Relaxed crystal structures

AgMn6(P3O10)(P2O7)2 (P21/m), relaxed in r2SCAN+U:
{"group": "P2_1/m", "cell": {"a": 5.361, "b": 26.701, "c": 6.587, "beta": 107.35}, "sites": [["Ag", "2e", 0.2415, 0.25, 0.4117], ["Mn", "4f", 0.1234, 0.6836, 0.2797], ["Mn", "4f", 0.1835, 0.5441, 0.6853], ["Mn", "4f", 0.2111, 0.0984, 0.0856], ["P", "2e", 0.4544, 0.25, 0.9137], ["P", "4f", 0.2463, 0.6679, 0.8075], ["P", "4f", 0.2894, 0.5244, 0.2048], ["P", "4f", 0.3168, 0.11, 0.6145], ["O", "2e", 0.1664, 0.25, 0.7954], ["O", "2e", 0.6366, 0.25, 0.7772], ["O", "4f", 0.0674, 0.6651, 0.9483], ["O", "4f", 0.1175, 0.6944, 0.5992], ["O", "4f", 0.1277, 0.5481, 0.9973], ["O", "4f", 0.1387, 0.5211, 0.3672], ["O", "4f", 0.142, 0.0957, 0.394], ["O", "4f", 0.1558, 0.1227, 0.7648], ["O", "4f", 0.3856, 0.6195, 0.7899], ["O", "4f", 0.4116, 0.0256, 0.1741], ["O", "4f", 0.4578, 0.0584, 0.7053], ["O", "4f", 0.488, 0.6498, 0.3895], ["O", "4f", 0.4952, 0.7035, 0.9328]]}

AgMn6As7O24 (P21/m), relaxed in r2SCAN+U:
{"group": "P2_1/m", "cell": {"a": 5.503, "b": 27.506, "c": 6.802, "beta": 107}, "sites": [["Ag", "2e", 0.2706, 0.25, 0.4616], ["Mn", "4f", 0.1137, 0.6859, 0.2432], ["Mn", "4f", 0.183, 0.543, 0.6761], ["Mn", "4f", 0.2186, 0.0993, 0.1025], ["As", "2e", 0.4639, 0.25, 0.9576], ["As", "4f", 0.2252, 0.6642, 0.762], ["As", "4f", 0.2716, 0.5236, 0.1953], ["As", "4f", 0.3148, 0.1153, 0.6235], ["O", "2e", 0.1604, 0.25, 0.8184], ["O", "2e", 0.6738, 0.25, 0.8241], ["O", "4f", 0.0599, 0.6625, 0.9331], ["O", "4f", 0.0759, 0.6942, 0.5475], ["O", "4f", 0.107, 0.5488, 0.9722], ["O", "4f", 0.1039, 0.5198, 0.3645], ["O", "4f", 0.122, 0.0994, 0.3915], ["O", "4f", 0.1524, 0.1249, 0.7947], ["O", "4f", 0.3874, 0.6136, 0.746], ["O", "4f", 0.4195, 0.0283, 0.1721], ["O", "4f", 0.4629, 0.0593, 0.696], ["O", "4f", 0.4886, 0.6606, 0.3791], ["O", "4f", 0.5015, 0.701, 0.8786]]}

Mn6AuAs7O24 (P21/m), relaxed in r2SCAN+U:
{"group": "P2_1/m", "cell": {"a": 5.504, "b": 27.59, "c": 6.805, "beta": 107.19}, "sites": [["Au", "2e", 0.241, 0.25, 0.4283], ["Mn", "4f", 0.1129, 0.6861, 0.2441], ["Mn", "4f", 0.1822, 0.543, 0.6768], ["Mn", "4f", 0.2175, 0.0991, 0.1007], ["As", "2e", 0.4626, 0.25, 0.9524], ["As", "4f", 0.2265, 0.6641, 0.7666], ["As", "4f", 0.2734, 0.5233, 0.1958], ["As", "4f", 0.3159, 0.1146, 0.6235], ["O", "2e", 0.1568, 0.25, 0.8193], ["O", "2e", 0.6742, 0.25, 0.8216], ["O", "4f", 0.0585, 0.6622, 0.9348], ["O", "4f", 0.0756, 0.6938, 0.5498], ["O", "4f", 0.1076, 0.5486, 0.973], ["O", "4f", 0.1069, 0.5198, 0.3656], ["O", "4f", 0.1225, 0.0991, 0.3906], ["O", "4f", 0.1532, 0.1251, 0.7934], ["O", "4f", 0.3876, 0.6138, 0.7492], ["O", "4f", 0.4191, 0.0287, 0.1719], ["O", "4f", 0.4574, 0.0583, 0.6982], ["O", "4f", 0.4816, 0.6587, 0.3783], ["O", "4f", 0.5004, 0.7011, 0.8827]]}

CuMn6(P3O10)(P2O7)2 (P21/m), relaxed in r2SCAN+U:
{"group": "P2_1/m", "cell": {"a": 5.352, "b": 27.343, "c": 6.619, "beta": 107.87}, "sites": [["Cu", "2e", -0.0174, 0.25, 0.4129], ["Mn", "4f", 0.1213, 0.6809, 0.2777], ["Mn", "4f", 0.1819, 0.5433, 0.6855], ["Mn", "4f", 0.2055, 0.0959, 0.0793], ["P", "2e", 0.477, 0.25, 0.9099], ["P", "4f", 0.2489, 0.6646, 0.8225], ["P", "4f", 0.2944, 0.5234, 0.2059], ["P", "4f", 0.3197, 0.1071, 0.6137], ["O", "2e", 0.1892, 0.25, 0.7859], ["O", "2e", 0.6732, 0.25, 0.7882], ["O", "4f", 0.0648, 0.6612, 0.9561], ["O", "4f", 0.1056, 0.6851, 0.6014], ["O", "4f", 0.1309, 0.5467, 0.9986], ["O", "4f", 0.1452, 0.521, 0.3682], ["O", "4f", 0.1427, 0.0934, 0.3923], ["O", "4f", 0.1603, 0.1217, 0.7611], ["O", "4f", 0.3958, 0.6185, 0.8086], ["O", "4f", 0.4114, 0.0259, 0.1745], ["O", "4f", 0.4459, 0.0553, 0.7071], ["O", "4f", 0.4696, 0.6429, 0.3861], ["O", "4f", 0.4773, 0.704, 0.9362]]}

Mn6Au(P3O10)(P2O7)2 (P21/m), relaxed in r2SCAN+U:
{"group": "P2_1/m", "cell": {"a": 5.355, "b": 26.762, "c": 6.594, "beta": 107.43}, "sites": [["Au", "2e", 0.2274, 0.25, 0.3938], ["Mn", "4f", 0.1226, 0.6838, 0.2811], ["Mn", "4f", 0.1836, 0.5442, 0.6852], ["Mn", "4f", 0.2096, 0.0983, 0.084], ["P", "2e", 0.4514, 0.25, 0.9105], ["P", "4f", 0.2473, 0.6678, 0.8114], ["P", "4f", 0.2911, 0.524, 0.2048], ["P", "4f", 0.3184, 0.1093, 0.6146], ["O", "2e", 0.1612, 0.25, 0.799], ["O", "2e", 0.6305, 0.25, 0.7715], ["O", "4f", 0.0675, 0.6647, 0.9509], ["O", "4f", 0.1172, 0.6943, 0.6021], ["O", "4f", 0.1297, 0.548, 0.998], ["O", "4f", 0.141, 0.5212, 0.3675], ["O", "4f", 0.1421, 0.0956, 0.3936], ["O", "4f", 0.1582, 0.123, 0.7639], ["O", "4f", 0.3865, 0.6197, 0.7914], ["O", "4f", 0.4104, 0.0261, 0.1733], ["O", "4f", 0.4518, 0.0571, 0.7056], ["O", "4f", 0.4789, 0.6475, 0.3877], ["O", "4f", 0.4942, 0.7035, 0.9361]]}

Mn6Au(P3O10)(P2O7)2 (P21/m), relaxed in r2SCAN+U:
{"group": "P2_1/m", "cell": {"a": 5.316, "b": 27.595, "c": 6.655, "beta": 107.25}, "sites": [["Au", "2e", 0.9782, 0.25, 0.4013], ["Mn", "4f", 0.1232, 0.6816, 0.2751], ["Mn", "4f", 0.1786, 0.5422, 0.6844], ["Mn", "4f", 0.204, 0.0945, 0.0744], ["P", "2e", 0.4734, 0.25, 0.9317], ["P", "4f", 0.2496, 0.6622, 0.8233], ["P", "4f", 0.2941, 0.5236, 0.2054], ["P", "4f", 0.3206, 0.1069, 0.6114], ["O", "2e", 0.1809, 0.25, 0.83], ["O", "2e", 0.6568, 0.25, 0.7974], ["O", "4f", 0.0701, 0.6593, 0.9617], ["O", "4f", 0.0904, 0.6787, 0.5995], ["O", "4f", 0.1298, 0.5461, 0.9992], ["O", "4f", 0.1419, 0.521, 0.3668], ["O", "4f", 0.1476, 0.0918, 0.393], ["O", "4f", 0.1601, 0.1217, 0.7588], ["O", "4f", 0.3996, 0.6168, 0.8112], ["O", "4f", 0.4144, 0.0251, 0.1749], ["O", "4f", 0.4492, 0.056, 0.7096], ["O", "4f", 0.4685, 0.6425, 0.3912], ["O", "4f", 0.471, 0.7036, 0.9177]]}

CuMn6(P3O10)(P2O7)2 (P21/m), relaxed in r2SCANh:
{"group": "P2_1/m", "cell": {"a": 5.337, "b": 27.254, "c": 6.589, "beta": 107.87}, "sites": [["Cu", "2e", -0.0039, 0.25, 0.4178], ["Mn", "4f", 0.1228, 0.6807, 0.2771], ["Mn", "4f", 0.1826, 0.5434, 0.6855], ["Mn", "4f", 0.2056, 0.0959, 0.0803], ["P", "2e", 0.4786, 0.25, 0.9107], ["P", "4f", 0.2487, 0.6646, 0.8208], ["P", "4f", 0.2942, 0.5234, 0.2057], ["P", "4f", 0.3188, 0.1071, 0.6147], ["O", "2e", 0.1914, 0.25, 0.7854], ["O", "2e", 0.6755, 0.25, 0.7892], ["O", "4f", 0.065, 0.6611, 0.955], ["O", "4f", 0.1065, 0.6852, 0.5997], ["O", "4f", 0.1302, 0.5465, 0.9978], ["O", "4f", 0.1459, 0.5211, 0.3689], ["O", "4f", 0.1423, 0.0934, 0.3929], ["O", "4f", 0.1589, 0.1215, 0.7622], ["O", "4f", 0.3965, 0.6184, 0.8079], ["O", "4f", 0.4117, 0.0259, 0.1749], ["O", "4f", 0.4473, 0.0556, 0.7083], ["O", "4f", 0.4719, 0.6434, 0.3849], ["O", "4f", 0.4756, 0.7042, 0.935]]}

NaMn6(P3O10)(P2O7)2 (P21/m), relaxed in r2SCAN+U:
{"group": "P2_1/m", "cell": {"a": 5.371, "b": 26.681, "c": 6.584, "beta": 107.34}, "sites": [["Na", "2e", 0.2301, 0.25, 0.4327], ["Mn", "4f", 0.1236, 0.6833, 0.2794], ["Mn", "4f", 0.1836, 0.5441, 0.6853], ["Mn", "4f", 0.2116, 0.0982, 0.0864], ["P", "2e", 0.46, 0.25, 0.9133], ["P", "4f", 0.2463, 0.6679, 0.8063], ["P", "4f", 0.2884, 0.5245, 0.2048], ["P", "4f", 0.3161, 0.1103, 0.6146], ["O", "2e", 0.175, 0.25, 0.7872], ["O", "2e", 0.6465, 0.25, 0.7811], ["O", "4f", 0.0672, 0.6651, 0.9472], ["O", "4f", 0.1187, 0.6943, 0.5988], ["O", "4f", 0.1265, 0.548, 0.9968], ["O", "4f", 0.1378, 0.5211, 0.367], ["O", "4f", 0.1423, 0.0956, 0.3944], ["O", "4f", 0.1545, 0.1224, 0.7651], ["O", "4f", 0.3859, 0.6193, 0.79], ["O", "4f", 0.4124, 0.0253, 0.1748], ["O", "4f", 0.4616, 0.0592, 0.7055], ["O", "4f", 0.4937, 0.6511, 0.39], ["O", "4f", 0.4945, 0.7035, 0.9334]]}
